Relaxed crystal structures

HfTa2N (I4/mmm), relaxed in r2SCAN:
{"group": "I4/mmm", "cell": {"a": 3.326, "c": 11.15}, "sites": [["Hf", "2a", 0, 0, 0], ["N", "2b", 0, 0, 0.5], ["Ta", "4e", 0, 0, 0.3139]]}
